Relaxed structures from a DFT study of interstitial C inside the layer in free-standing monolayer 1T-HfS2

They can include metastable forms and reference structures, such as a clean host or a free molecule. Learned potentials proposed many of the starting structures, and made any amorphous part.

A slab (CHf36S72, charge +1, net moment 1 μB), relaxed in r2SCAN+rVV10:
109
Lattice="21.7999 0 0 -10.8999 18.8793 0 0 0 19" pbc="T T F"
S 9.086 13.64 7.942
S 19.983 0.859 7.958
S 1.939 1.091 8.025
S 5.499 1.07 8.001
S 9.084 1.067 7.986
S 12.67 1.071 7.996
S 16.23 1.092 8.018
S 3.67 4.218 8.033
S 7.282 4.225 8.004
S 10.888 4.225 8.003
S 14.5 4.219 8.03
S 5.456 7.368 8.01
S 9.085 7.377 8.002
S 12.715 7.369 8.009
S -3.612 10.444 8.045
S -0.018 10.444 8.044
S 3.616 10.478 8.019
S 7.266 10.524 8.007
S 10.905 10.525 8.008
S 14.554 10.479 8.021
S -5.429 13.614 8.004
S -1.815 13.602 8.008
S 1.799 13.613 8.001
S 5.437 13.642 7.997
S 12.734 13.644 8.001
S -7.224 16.803 8.017
S -3.617 16.78 7.997
S -0.014 16.78 7.994
S 3.594 16.802 8.011
S 7.202 16.889 8.041
S 10.969 16.892 8.046
S -1.814 7.269 8.105
S 1.779 7.3 8.066
S 16.392 7.301 8.065
S -0.054 4.084 8.182
S 18.226 4.085 8.18
Hf 9.085 15.695 9.265
Hf 7.317 0.005 9.438
Hf 10.854 0.005 9.436
Hf 9.085 3.18 9.445
Hf 7.278 6.322 9.445
Hf 10.893 6.322 9.444
Hf 5.447 9.449 9.446
Hf 12.723 9.449 9.447
Hf 9.085 9.463 9.441
Hf -7.235 12.566 9.443
Hf 3.605 12.566 9.44
Hf -9.026 15.706 9.419
Hf -5.413 15.705 9.424
Hf -1.815 15.701 9.426
Hf 1.783 15.705 9.42
Hf 5.396 15.705 9.414
Hf 3.802 0.017 9.477
Hf 14.368 0.017 9.471
Hf 17.79 0.051 9.542
Hf 1.884 3.214 9.517
Hf 5.493 3.187 9.472
Hf 12.678 3.186 9.468
Hf 16.288 3.213 9.512
Hf 3.648 6.319 9.456
Hf 14.523 6.319 9.455
Hf -5.43 9.403 9.471
Hf -1.815 9.388 9.515
Hf 1.8 9.403 9.471
Hf -3.62 12.549 9.459
Hf -0.01 12.549 9.457
Hf 7.25 12.592 9.45
Hf 10.921 12.592 9.452
Hf 0.38 0.052 9.552
Hf -0.029 6.211 9.556
Hf 18.199 6.211 9.555
C 19.985 0.622 9.714
Hf 19.985 2.862 9.724
S 9.083 18.024 10.736
S 7.312 14.763 10.819
S 10.856 14.762 10.822
S 3.738 2.094 10.912
S 7.301 2.098 10.882
S 10.871 2.097 10.88
S 14.433 2.093 10.907
S 5.482 5.272 10.896
S 9.086 5.269 10.883
S 12.689 5.271 10.894
S -3.641 8.367 10.944
S 0.012 8.367 10.944
S 3.655 8.408 10.901
S 7.276 8.422 10.881
S 10.894 8.422 10.881
S 14.516 8.407 10.901
S -5.448 11.531 10.895
S -1.814 11.523 10.912
S 1.819 11.532 10.893
S 5.456 11.57 10.88
S 9.085 11.583 10.871
S 12.714 11.569 10.882
S -7.245 14.682 10.875
S -3.62 14.669 10.879
S -0.008 14.669 10.877
S 3.615 14.682 10.87
S -5.379 17.806 10.9
S -1.814 17.812 10.881
S 1.751 17.805 10.895
S -1.815 5.152 11.014
S 1.881 5.27 10.954
S 16.29 5.268 10.952
S -8.935 17.788 10.967
S 5.306 17.788 10.96
S 0.262 2.119 11.058
S 17.908 2.116 11.053

A slab (CHf36S72, charge +2), relaxed in HSE06:
109
Lattice="21.8967 0 0 -10.9484 18.9631 0 0 0 19" pbc="T T F"
S 20.12 0.752 7.816
S -1.783 7.327 7.844
S 16.42 7.347 7.807
S -3.651 10.535 7.786
S 0.023 10.522 7.819
S 14.573 10.547 7.808
S -1.825 13.724 7.823
S 1.832 13.7 7.849
S -5.494 13.756 7.85
S 10.714 17.054 7.824
S 12.77 1.051 7.907
S 18.336 4.117 7.939
S 10.932 4.2 7.934
S 14.622 4.173 7.892
S 1.864 7.322 7.929
S 9.105 7.366 7.931
S 12.758 7.365 7.864
S 3.663 10.515 7.879
S 7.297 10.534 7.901
S 10.927 10.576 7.891
S 5.472 13.696 7.9
S 12.736 13.822 7.943
S -3.675 16.915 7.937
S -0.011 16.878 7.886
S 3.648 16.854 7.902
S 16.483 1.006 7.965
S 9.094 1.067 7.977
S 7.26 4.19 8.041
S 5.473 7.34 7.97
S 9.115 13.772 7.964
S 7.276 16.842 8.037
S 5.415 1.066 8.137
S 0.058 4.1 8.088
S 3.633 4.152 8.133
S -7.366 16.961 8.094
S 1.719 0.989 8.467
C 10.259 18.571 8.465
Hf 18.229 6.345 9.237
Hf -5.474 9.481 9.219
Hf -1.826 9.486 9.219
Hf -3.645 12.637 9.222
Hf -0.013 12.634 9.245
Hf 14.609 12.613 9.241
Hf 12.774 3.168 9.346
Hf 10.956 6.325 9.337
Hf 14.594 6.318 9.281
Hf 0.027 6.36 9.341
Hf 1.823 9.49 9.297
Hf 9.131 9.479 9.342
Hf 12.768 9.479 9.281
Hf 3.622 12.621 9.3
Hf 7.27 12.595 9.331
Hf -5.426 15.805 9.349
Hf -1.818 15.796 9.304
Hf 1.793 15.788 9.303
Hf 3.594 18.96 9.335
Hf 10.94 0.001 9.358
Hf 9.143 3.172 9.424
Hf 16.416 3.153 9.358
Hf 7.319 6.331 9.42
Hf 5.471 9.473 9.35
Hf 10.94 12.641 9.358
Hf 5.393 15.755 9.354
Hf 7.333 0.009 9.459
Hf -1.817 3.278 9.522
Hf 3.675 6.345 9.451
Hf 8.998 15.732 9.518
Hf -9.016 15.75 9.531
Hf 7.174 18.888 9.517
Hf 5.516 3.184 9.579
Hf 3.747 0.013 9.672
Hf 1.885 3.236 9.666
Hf 0.245 0.139 10.331
S 16.442 5.288 10.716
S -3.654 8.434 10.658
S 14.621 8.441 10.682
S -0.033 8.462 10.723
S -5.471 11.579 10.661
S -1.842 11.576 10.663
S 1.79 11.588 10.718
S 12.8 11.593 10.717
S -3.635 14.701 10.73
S -0.016 14.716 10.722
S 10.989 2.098 10.804
S 14.607 2.098 10.776
S 18.263 2.082 10.815
S -1.861 5.347 10.803
S 9.166 5.293 10.826
S 12.805 5.282 10.752
S 10.976 8.449 10.75
S 3.632 8.485 10.799
S 7.31 8.468 10.799
S 5.452 11.596 10.763
S 9.12 11.599 10.773
S -7.247 14.675 10.811
S 3.593 14.715 10.767
S 7.22 14.699 10.845
S 10.933 14.773 10.818
S -1.783 17.865 10.807
S 1.822 17.885 10.769
S 5.393 17.864 10.846
S 7.368 2.097 10.917
S 5.499 5.333 10.913
S 1.804 5.398 10.926
S -5.371 17.826 10.933
S 9.081 17.885 10.958
S 3.709 2.142 11.076
S -0.06 2.38 11.208
S -8.914 17.72 11.214

A slab (CHf36S72, charge +2), relaxed in HSE06:
109
Lattice="21.8967 0 0 -10.9484 18.9631 0 0 0 19" pbc="T T F"
S -3.656 10.532 7.741
S 0.013 10.527 7.748
S -1.826 13.711 7.748
S 9.095 1.058 7.85
S 12.8 1.052 7.835
S 10.933 4.2 7.844
S 14.634 4.18 7.85
S -1.807 7.333 7.8
S 1.824 7.331 7.84
S 16.424 7.347 7.784
S 9.103 7.37 7.844
S 12.763 7.369 7.812
S 3.669 10.534 7.792
S 7.31 10.561 7.836
S 10.936 10.585 7.849
S 14.575 10.551 7.783
S -5.501 13.732 7.8
S 1.85 13.71 7.768
S 5.51 13.732 7.847
S -3.688 16.878 7.838
S 0.009 16.874 7.791
S 3.698 16.87 7.847
S 16.538 1.023 7.944
S 18.333 4.125 7.929
S 7.233 4.177 7.907
S 5.463 7.348 7.851
S 9.154 13.812 7.945
S 12.739 13.816 7.929
S 5.341 1.009 8.021
S 0.023 4.12 8.034
S 3.544 4.122 8.021
S -7.368 16.924 8.033
S 7.362 16.893 8.016
S 20.315 0.892 8.055
S 10.929 17.154 8.062
S 1.456 0.842 8.42
C 10.807 18.887 8.566
Hf 14.588 6.32 9.241
Hf 18.229 6.345 9.236
Hf -1.827 9.5 9.173
Hf 1.828 9.5 9.205
Hf 12.767 9.475 9.241
Hf 16.419 9.48 9.189
Hf -3.634 12.632 9.173
Hf 0.006 12.646 9.167
Hf 3.646 12.644 9.22
Hf 14.609 12.615 9.235
Hf -1.807 15.797 9.204
Hf 1.823 15.799 9.22
Hf 10.955 -0.001 9.252
Hf 14.583 -0.001 9.286
Hf 9.122 3.164 9.301
Hf 12.769 3.164 9.271
Hf 16.411 3.164 9.341
Hf 7.3 6.319 9.301
Hf 10.945 6.32 9.257
Hf -0.014 6.381 9.293
Hf 3.663 6.351 9.301
Hf 5.476 9.488 9.253
Hf 9.124 9.477 9.271
Hf 7.29 12.631 9.287
Hf 10.945 12.632 9.341
Hf -5.429 15.761 9.292
Hf 5.451 15.79 9.325
Hf -3.617 18.961 9.299
Hf 5.47 3.158 9.41
Hf -1.835 3.237 9.499
Hf -9.062 15.757 9.499
Hf 9.076 15.781 9.495
Hf 7.257 18.935 9.494
Hf 1.788 3.286 9.607
Hf -7.208 18.868 9.608
Hf 0.19 0.108 10.646
S 14.614 8.438 10.648
S -3.646 8.453 10.629
S -5.451 11.58 10.629
S -1.82 11.592 10.606
S 1.809 11.597 10.632
S -0.001 14.732 10.632
S 10.956 2.093 10.7
S 14.587 2.101 10.727
S 9.131 5.272 10.715
S 12.779 5.274 10.686
S 16.426 5.3 10.697
S 7.29 8.443 10.7
S 10.957 8.431 10.686
S -0.014 8.485 10.663
S 3.634 8.463 10.687
S 5.456 11.593 10.686
S 9.113 11.583 10.727
S 12.803 11.577 10.696
S -3.608 14.71 10.662
S 3.613 14.729 10.692
S -1.803 17.88 10.686
S 1.819 17.893 10.686
S 7.319 2.085 10.764
S 18.238 2.118 10.834
S 5.465 5.296 10.765
S -1.852 5.366 10.771
S 1.808 5.402 10.844
S -7.227 14.678 10.771
S 7.252 14.718 10.805
S 10.953 14.737 10.833
S -5.365 17.829 10.843
S 5.423 17.886 10.804
S 3.623 2.092 10.887
S 9.033 17.859 11.072
S -0.057 2.456 11.257
S -8.846 17.685 11.259

A slab (CHf36S72, charge +1, net moment 1 μB), relaxed in HSE06:
109
Lattice="21.8967 0 0 -10.9484 18.9631 0 0 0 19" pbc="T T F"
S 19.782 1.195 7.633
S 14.577 4.192 8.129
S 18.23 4.206 8.061
S 1.865 7.341 8.136
S -1.802 7.362 8.06
S 12.749 7.369 8.13
S 16.39 7.371 8.06
S -3.651 10.543 8.066
S 0.024 10.539 8.089
S 3.659 10.527 8.132
S 7.297 10.533 8.136
S 14.578 10.538 8.085
S 10.941 10.571 8.142
S -1.813 13.726 8.127
S 1.831 13.716 8.144
S 10.434 17.488 8.143
S 12.766 1.04 8.202
S 16.425 1.016 8.176
S 0.072 4.138 8.174
S 10.926 4.195 8.192
S 5.469 7.34 8.192
S 9.106 7.364 8.174
S -5.473 13.74 8.153
S 5.461 13.715 8.161
S 9.139 13.786 8.199
S 7.242 16.809 8.216
S -3.654 16.895 8.219
S -0.002 16.872 8.191
S 3.639 16.857 8.194
S 9.099 1.048 8.254
S 3.641 4.148 8.292
S 7.267 4.18 8.26
S 12.795 13.829 8.256
S 5.421 1.026 8.352
S -7.374 16.859 8.379
S 1.726 0.941 8.556
C 9.562 18.949 8.588
Hf 16.404 3.137 9.536
Hf -1.856 3.24 9.507
Hf 0.016 6.337 9.521
Hf 14.588 6.309 9.548
Hf 18.225 6.335 9.464
Hf -5.463 9.459 9.5
Hf -1.816 9.48 9.48
Hf 1.831 9.484 9.547
Hf -3.626 12.63 9.521
Hf 0.009 12.634 9.542
Hf 7.272 12.632 9.548
Hf 14.635 12.564 9.529
Hf 18.379 0.002 9.584
Hf 12.771 3.149 9.605
Hf 3.65 6.314 9.65
Hf 7.303 6.324 9.639
Hf 10.946 6.317 9.594
Hf 5.468 9.474 9.581
Hf 9.12 9.489 9.58
Hf 12.759 9.469 9.56
Hf 3.646 12.643 9.568
Hf 10.943 12.653 9.592
Hf -5.375 15.808 9.64
Hf -1.785 15.8 9.618
Hf 1.828 15.805 9.62
Hf 3.685 18.959 9.636
Hf 7.321 0.01 9.732
Hf 10.97 0.003 9.654
Hf 1.835 3.147 9.749
Hf 9.131 3.162 9.67
Hf 5.435 15.823 9.66
Hf 9.011 15.809 9.727
Hf 3.67 0.001 9.849
Hf 5.483 3.162 9.754
Hf -8.886 15.671 9.954
Hf 10.955 18.935 10.294
S -1.865 5.285 10.918
S 16.446 5.275 10.942
S -3.646 8.422 10.917
S 14.632 2.132 11.033
S 18.308 2.117 10.951
S 12.792 5.283 11.013
S -0.024 8.421 10.951
S 10.956 8.446 11.008
S 14.617 8.433 10.956
S 3.635 8.452 11.023
S 7.302 8.457 11.03
S -5.453 11.557 10.957
S -1.825 11.556 10.95
S 1.811 11.568 10.988
S 5.476 11.59 11.003
S 9.121 11.607 11.003
S 12.792 11.583 10.987
S -3.619 14.693 11.035
S -0.004 14.709 11.03
S 10.925 14.791 11.037
S 5.509 17.926 11.037
S 10.976 2.114 11.08
S 1.775 5.319 11.072
S 5.473 5.306 11.112
S 9.14 5.291 11.068
S 3.613 14.711 11.053
S 7.243 14.704 11.073
S -1.794 17.875 11.094
S 1.836 17.899 11.067
S 3.652 2.136 11.23
S 7.328 2.111 11.152
S -0.144 2.246 11.18
S -7.154 14.614 11.179
S -5.413 17.847 11.173
S -9.023 17.757 11.367
S 8.971 17.788 11.351

A slab (CHf36S72), relaxed in HSE06:
109
Lattice="21.8967 0 0 -10.9484 18.9631 0 0 0 19" pbc="T T F"
S 9.125 13.702 7.927
S 20.071 0.869 8.004
S 1.945 1.101 8.025
S 5.519 1.066 7.99
S 9.124 1.061 7.972
S 12.729 1.066 7.987
S 16.303 1.102 8.022
S 3.685 4.239 8.012
S 7.311 4.238 7.974
S 10.936 4.239 7.972
S 14.563 4.24 8.008
S 5.474 7.402 7.983
S 9.124 7.409 7.968
S 12.774 7.403 7.982
S -3.624 10.492 8.049
S -0.024 10.492 8.049
S 3.622 10.527 8.009
S 14.626 10.528 8.009
S 7.294 10.572 7.98
S 10.954 10.573 7.98
S -5.449 13.677 8.007
S -1.824 13.663 8.017
S 1.8 13.677 8.006
S 5.451 13.709 7.994
S 12.797 13.71 7.996
S -3.634 16.845 7.995
S -0.015 16.845 7.994
S -7.256 16.87 8.009
S 3.607 16.869 8.006
S 7.23 16.947 8.022
S 11.02 16.948 8.024
S -1.824 7.3 8.116
S 1.775 7.332 8.061
S 16.474 7.333 8.059
S -0.08 4.093 8.202
S 18.329 4.094 8.2
Hf 9.124 15.789 9.247
Hf 7.333 0.003 9.422
Hf 10.915 0.003 9.421
Hf 5.509 3.187 9.439
Hf 9.124 3.184 9.408
Hf 12.739 3.187 9.436
Hf 3.657 6.338 9.434
Hf 7.307 6.347 9.407
Hf 10.942 6.347 9.406
Hf 14.591 6.338 9.432
Hf 5.469 9.492 9.416
Hf 9.124 9.51 9.404
Hf 12.779 9.493 9.416
Hf -7.276 12.635 9.432
Hf 3.628 12.635 9.431
Hf 7.279 12.66 9.422
Hf 10.969 12.66 9.423
Hf -9.086 15.811 9.424
Hf -5.447 15.785 9.431
Hf -1.824 15.779 9.432
Hf 1.798 15.785 9.429
Hf 5.438 15.812 9.421
Hf 3.767 0.013 9.463
Hf 14.482 0.013 9.46
Hf 0.271 0.082 9.531
Hf 17.979 0.084 9.529
Hf 1.882 3.204 9.491
Hf 16.365 3.205 9.487
Hf -1.824 9.423 9.523
Hf 1.808 9.446 9.464
Hf 16.44 9.446 9.464
Hf -3.64 12.608 9.462
Hf -0.009 12.608 9.462
Hf -0.028 6.225 9.562
Hf 18.276 6.224 9.56
C 20.073 0.592 9.816
Hf 20.073 2.842 9.787
S 9.124 5.292 10.841
S 7.31 8.456 10.842
S 10.939 8.455 10.841
S 9.124 11.627 10.837
S 7.348 14.814 10.802
S 10.9 14.814 10.804
S 9.123 18.026 10.787
S 3.76 2.107 10.893
S 7.334 2.113 10.854
S 10.916 2.113 10.853
S 14.489 2.107 10.89
S 1.902 5.296 10.934
S 5.511 5.294 10.86
S 12.738 5.293 10.858
S 16.346 5.295 10.931
S -3.664 8.404 10.94
S 0.015 8.404 10.941
S 3.678 8.444 10.876
S 14.571 8.443 10.875
S -5.479 11.578 10.885
S -1.824 11.575 10.912
S 1.83 11.579 10.884
S 5.485 11.614 10.856
S 12.764 11.613 10.856
S -7.281 14.744 10.866
S -3.639 14.735 10.877
S -0.009 14.735 10.877
S 3.633 14.744 10.864
S -8.992 17.876 10.936
S -5.408 17.892 10.883
S -1.824 17.899 10.865
S 1.76 17.893 10.88
S 5.343 17.877 10.932
S -1.825 5.181 11.028
S 0.294 2.151 11.073
S 17.953 2.152 11.07

A slab (CHf36S72), relaxed in HSE06:
109
Lattice="21.8967 0 0 -10.9484 18.9631 0 0 0 19" pbc="T T F"
S 10.952 16.519 7.616
S 16.419 7.35 8.042
S -3.639 10.534 8.026
S 14.582 10.513 8.007
S -5.466 13.732 8.014
S 12.748 13.688 7.988
S 12.777 1.047 8.132
S 10.937 4.2 8.146
S 14.626 4.181 8.116
S -1.784 7.351 8.11
S 9.098 7.362 8.149
S 12.759 7.352 8.084
S 0.032 10.534 8.1
S 10.915 10.524 8.071
S -1.807 13.717 8.065
S 1.841 13.695 8.132
S 9.067 13.685 8.108
S -3.65 16.908 8.113
S 0.002 16.868 8.122
S -7.291 16.984 8.119
S 20.349 0.316 8.234
S 16.501 1.013 8.202
S 9.101 1.065 8.17
S 7.262 4.205 8.225
S 18.369 4.15 8.213
S 1.856 7.354 8.18
S 5.458 7.359 8.215
S 3.657 10.531 8.165
S 7.274 10.536 8.164
S 5.456 13.693 8.177
S 3.649 16.838 8.161
S 7.195 16.853 8.192
S 5.425 1.086 8.257
S -0.018 4.145 8.324
S 3.607 4.184 8.315
S 1.679 1.028 8.532
C 10.238 17.729 8.675
Hf -3.658 12.656 9.449
Hf 14.576 12.661 9.409
Hf 12.738 15.819 9.379
Hf 14.586 6.317 9.518
Hf 18.205 6.376 9.484
Hf -1.828 9.504 9.485
Hf 12.759 9.498 9.486
Hf 16.402 9.513 9.45
Hf -0.006 12.656 9.525
Hf 10.908 12.668 9.468
Hf -5.487 15.811 9.497
Hf -1.831 15.808 9.528
Hf 9.214 15.951 9.486
Hf 7.291 -0.001 9.62
Hf 16.436 3.137 9.568
Hf 9.13 3.163 9.611
Hf 12.782 3.151 9.56
Hf 7.305 6.332 9.629
Hf 10.949 6.328 9.553
Hf 0.055 6.389 9.599
Hf 1.841 9.516 9.589
Hf 5.489 9.506 9.62
Hf 9.115 9.498 9.554
Hf 3.656 12.649 9.607
Hf 7.321 12.695 9.607
Hf 1.826 15.8 9.567
Hf 3.647 18.937 9.557
Hf -0.003 18.959 9.568
Hf 3.638 0.017 9.706
Hf 5.481 3.168 9.718
Hf 3.668 6.333 9.69
Hf 5.491 15.764 9.663
Hf 7.293 18.856 9.738
Hf 1.832 3.161 9.812
Hf -1.8 3.384 9.889
Hf 21.863 -0.002 10.31
S -7.334 14.723 10.838
S 14.608 8.448 10.905
S -3.671 8.453 10.909
S -5.492 11.597 10.865
S -1.863 11.597 10.919
S 12.785 11.613 10.879
S -3.674 14.729 10.922
S 10.998 14.794 10.888
S 10.974 2.103 11.012
S 14.612 2.107 10.995
S 18.273 2.083 11.027
S 9.156 5.278 11.031
S 12.795 5.276 10.973
S 16.43 5.293 10.95
S 7.325 8.45 11.039
S 10.976 8.445 10.962
S -0.038 8.473 10.996
S 1.782 11.597 11.009
S 5.469 11.594 11.041
S 9.171 11.605 10.985
S -0.034 14.742 10.974
S 3.591 14.729 11.046
S 7.328 14.762 11.014
S -5.452 17.848 11.045
S -1.816 17.887 11.006
S 1.816 17.911 11.004
S 7.335 2.092 11.081
S 5.497 5.297 11.114
S -1.864 5.43 11.115
S 1.805 5.359 11.132
S 3.635 8.468 11.059
S -9.046 17.703 11.148
S 5.397 17.875 11.079
S 3.686 2.101 11.197
S -0.062 2.305 11.349
S 8.924 17.82 11.384

A slab (CHf36S72, charge -1, net moment 1 μB), relaxed in r2SCAN+rVV10:
109
Lattice="21.7999 0 0 -10.8999 18.8793 0 0 0 19" pbc="T T F"
S 19.984 1.119 7.884
S 6.938 16.688 7.946
S 11.231 16.688 7.946
S 9.085 13.696 7.982
S 1.89 1.052 8.117
S 16.279 1.052 8.117
S -0.008 4.18 8.147
S 18.177 4.18 8.147
S 5.446 7.34 8.139
S 9.084 7.333 8.112
S 12.723 7.341 8.139
S 7.248 10.492 8.072
S 10.921 10.492 8.072
S 5.361 13.608 8.113
S 12.808 13.608 8.113
S 5.492 1.042 8.189
S 9.084 1.038 8.21
S 12.677 1.042 8.189
S 3.654 4.194 8.153
S 7.275 4.187 8.164
S 10.894 4.187 8.164
S 14.514 4.194 8.153
S -1.816 7.34 8.166
S 1.82 7.338 8.158
S 16.348 7.338 8.158
S -3.624 10.487 8.203
S -0.008 10.487 8.203
S 3.604 10.48 8.16
S 14.565 10.48 8.16
S -5.411 13.628 8.212
S -1.816 13.628 8.238
S 1.78 13.628 8.212
S -7.17 16.776 8.185
S -3.606 16.771 8.234
S -0.025 16.772 8.234
S 3.539 16.777 8.184
C 9.085 18.389 8.565
Hf 9.084 16.096 9.149
Hf 9.084 9.495 9.493
Hf 7.293 12.686 9.453
Hf 10.876 12.686 9.453
Hf -10.849 18.829 9.51
Hf 7.218 18.829 9.51
Hf 1.832 3.122 9.565
Hf 5.46 3.145 9.608
Hf 12.709 3.145 9.608
Hf 16.337 3.122 9.565
Hf -1.815 3.163 9.636
Hf 9.084 3.154 9.617
Hf 0.021 6.285 9.576
Hf 3.648 6.294 9.594
Hf 7.273 6.316 9.569
Hf 10.895 6.316 9.569
Hf 14.521 6.294 9.594
Hf 18.148 6.285 9.576
Hf -1.815 9.423 9.631
Hf 1.827 9.439 9.622
Hf 16.342 9.44 9.622
Hf 5.469 9.473 9.56
Hf 12.7 9.473 9.56
Hf 3.643 12.586 9.618
Hf 14.525 12.586 9.618
Hf -9.069 15.72 9.61
Hf 5.438 15.72 9.61
Hf -7.243 18.858 9.603
Hf 3.613 18.858 9.604
Hf -3.631 12.573 9.668
Hf 0 12.573 9.668
Hf -5.44 15.718 9.659
Hf -1.815 15.72 9.688
Hf 1.809 15.718 9.659
Hf -3.625 18.872 9.658
Hf -0.005 18.872 9.658
S 7.375 14.769 10.828
S 10.794 14.769 10.828
S 9.084 11.592 10.899
S -0.001 2.044 10.969
S 18.17 2.044 10.969
S 3.633 2.101 11.032
S 14.536 2.102 11.032
S -1.816 5.22 11.024
S 1.823 5.226 11.014
S 16.346 5.226 11.014
S 5.465 5.259 11.027
S 9.084 5.274 11.023
S 12.703 5.259 11.027
S -3.636 8.35 11.047
S 0.005 8.35 11.047
S 3.663 8.39 11.024
S 7.293 8.424 10.978
S 10.876 8.424 10.978
S 14.505 8.39 11.024
S 5.513 11.562 10.979
S 12.656 11.562 10.979
S -9.062 17.803 11.02
S 5.431 17.803 11.02
S 7.27 2.119 11.068
S 10.899 2.119 11.068
S -5.456 11.502 11.075
S -1.815 11.499 11.095
S 1.825 11.502 11.075
S -7.245 14.646 11.07
S 3.614 14.646 11.07
S -3.627 14.662 11.116
S -0.004 14.662 11.116
S 9.084 17.747 11.075
S -5.445 17.834 11.089
S -1.816 17.836 11.112
S 1.813 17.834 11.089

A slab (CHf36S72, charge -1, net moment 1 μB), relaxed in r2SCAN+rVV10:
109
Lattice="21.7999 0 0 -10.8999 18.8793 0 0 0 19" pbc="T T F"
S 20.102 0.944 7.785
S 12.719 1.015 7.945
S 16.414 0.967 7.935
S 18.246 4.129 7.925
S 10.894 4.177 7.945
S 14.558 4.158 7.901
S -1.789 7.317 7.928
S 9.071 7.337 7.94
S 12.715 7.337 7.903
S 16.359 7.326 7.876
S -3.634 10.49 7.908
S 7.244 10.495 7.946
S 10.884 10.523 7.906
S 14.522 10.503 7.886
S -5.462 13.676 7.939
S 9.045 13.716 7.944
S 12.695 13.754 7.946
S 7.079 16.65 7.898
S 10.783 17.008 7.868
S 9.069 1.04 8.007
S 0.052 4.134 8.038
S 7.248 4.178 8.017
S 1.834 7.317 7.983
S 5.44 7.327 7.996
S 0.006 10.481 7.953
S 3.62 10.474 7.977
S -1.822 13.646 7.954
S 1.8 13.626 7.985
S 5.396 13.612 7.976
S 3.594 16.741 7.983
S -3.65 16.808 8.001
S -0.017 16.772 7.985
S 5.416 1.047 8.089
S 3.625 4.16 8.082
S -7.317 16.847 8.065
S 1.744 1 8.271
C 9.59 18.205 8.497
Hf 16.398 3.058 9.322
Hf 14.545 6.262 9.328
Hf 18.156 6.271 9.323
Hf 16.34 9.427 9.328
Hf 12.7 9.452 9.33
Hf 14.51 12.578 9.326
Hf 10.851 12.659 9.336
Hf 7.462 18.719 9.336
Hf 9.109 3.146 9.423
Hf 12.75 3.122 9.35
Hf 0.011 6.289 9.404
Hf 7.283 6.304 9.419
Hf 10.917 6.294 9.354
Hf -1.824 9.426 9.355
Hf 1.813 9.435 9.416
Hf 5.456 9.454 9.41
Hf 9.082 9.466 9.352
Hf -3.647 12.582 9.359
Hf -0.014 12.576 9.403
Hf 3.622 12.578 9.427
Hf 7.26 12.632 9.371
Hf -5.44 15.747 9.416
Hf -1.815 15.729 9.426
Hf 1.808 15.726 9.434
Hf 9.007 15.933 9.368
Hf 3.696 18.848 9.376
Hf 0.028 18.873 9.421
Hf 7.282 0.006 9.48
Hf -1.8 3.161 9.474
Hf 5.473 3.155 9.515
Hf 3.645 6.3 9.463
Hf -9.053 15.739 9.533
Hf 5.417 15.72 9.48
Hf 3.649 0.019 9.589
Hf 1.841 3.158 9.569
Hf 0.039 0.033 9.957
S 16.365 5.209 10.749
S 18.201 2.01 10.767
S 10.943 2.105 10.838
S 14.573 2.088 10.789
S -1.839 5.246 10.838
S 12.743 5.24 10.784
S 9.121 5.261 10.835
S -3.653 8.366 10.767
S -0.031 8.387 10.83
S 7.293 8.415 10.832
S 10.913 8.404 10.78
S 14.53 8.384 10.754
S -5.483 11.529 10.774
S -1.853 11.514 10.808
S 5.459 11.539 10.843
S 9.092 11.56 10.795
S 12.698 11.555 10.756
S -3.654 14.655 10.839
S 7.269 14.684 10.831
S 10.832 14.738 10.788
S 1.836 17.832 10.847
S 5.484 17.826 10.83
S 7.315 2.105 10.91
S 1.809 5.303 10.92
S 5.479 5.279 10.907
S 3.636 8.409 10.865
S 1.783 11.515 10.858
S 3.578 14.646 10.891
S -7.273 14.655 10.852
S -0.03 14.66 10.859
S -5.404 17.79 10.933
S -1.794 17.816 10.88
S 3.673 2.126 11.008
S -0.036 2.243 11.07
S -8.983 17.73 11.102
S 8.983 17.728 11.215
